Relaxed structures: P63/mmc Mo2GaC(0001) on P63/mmc WS2(0001)

1 cell of Mo2GaC(0001) on 1 of WS2(0001), with [2-1-10] along [11-20]; the film is strained by +4.0% and +4.0% in the plane and −5.2% along its normal. The learned potential PET-MAD placed the film on the substrate, for up to three pairs of terminations. DFT then relaxed up to 6 Å on each side of the interface, with the rest of the substrate held and the rest of the film rigid, and the same atoms of each slab alone.

The interface (2 C, 2 Ga, 4 Mo, 8 S and 4 W atoms), relaxed in r2SCAN+rVV10:
20
Lattice="3.1674 0 0 -1.5837 2.7431 0 0 0 48" pbc="T T F"
S 1.585 0.913 6.757
W -0.001 1.827 8.318
S 1.584 0.914 9.881
S 0 1.829 12.933
W 1.584 0.914 14.495
S 0 1.829 16.057
S 1.584 0.914 19.143
W 0 1.829 20.705
S 1.584 0.914 22.267
S 0.003 1.834 25.3
W 1.587 0.92 26.854
S 0.003 1.834 28.444
Mo -0.002 1.839 30.866
C 1.583 0.924 31.901
Mo 0.004 0.007 33.052
Ga 0.002 1.837 35.044
Mo 0.003 0.01 37.027
C 1.586 0.924 38.141
Mo 0.003 1.837 39.25
Ga 0.009 0.007 41.279

The strained slab of P63/mmc Mo2GaC(0001) alone (2 C, 2 Ga and 4 Mo atoms), relaxed in r2SCAN+rVV10:
8
Lattice="3.1674 0 0 -1.5837 2.7431 0 0 0 24" pbc="T T F"
Mo -0.015 1.848 6.787
C 1.576 0.93 7.812
Mo 0.002 0.009 8.965
Ga 0.001 1.838 10.948
Mo 0.002 0.011 12.93
C 1.585 0.925 14.044
Mo 0.003 1.839 15.154
Ga 0.009 0.009 17.183
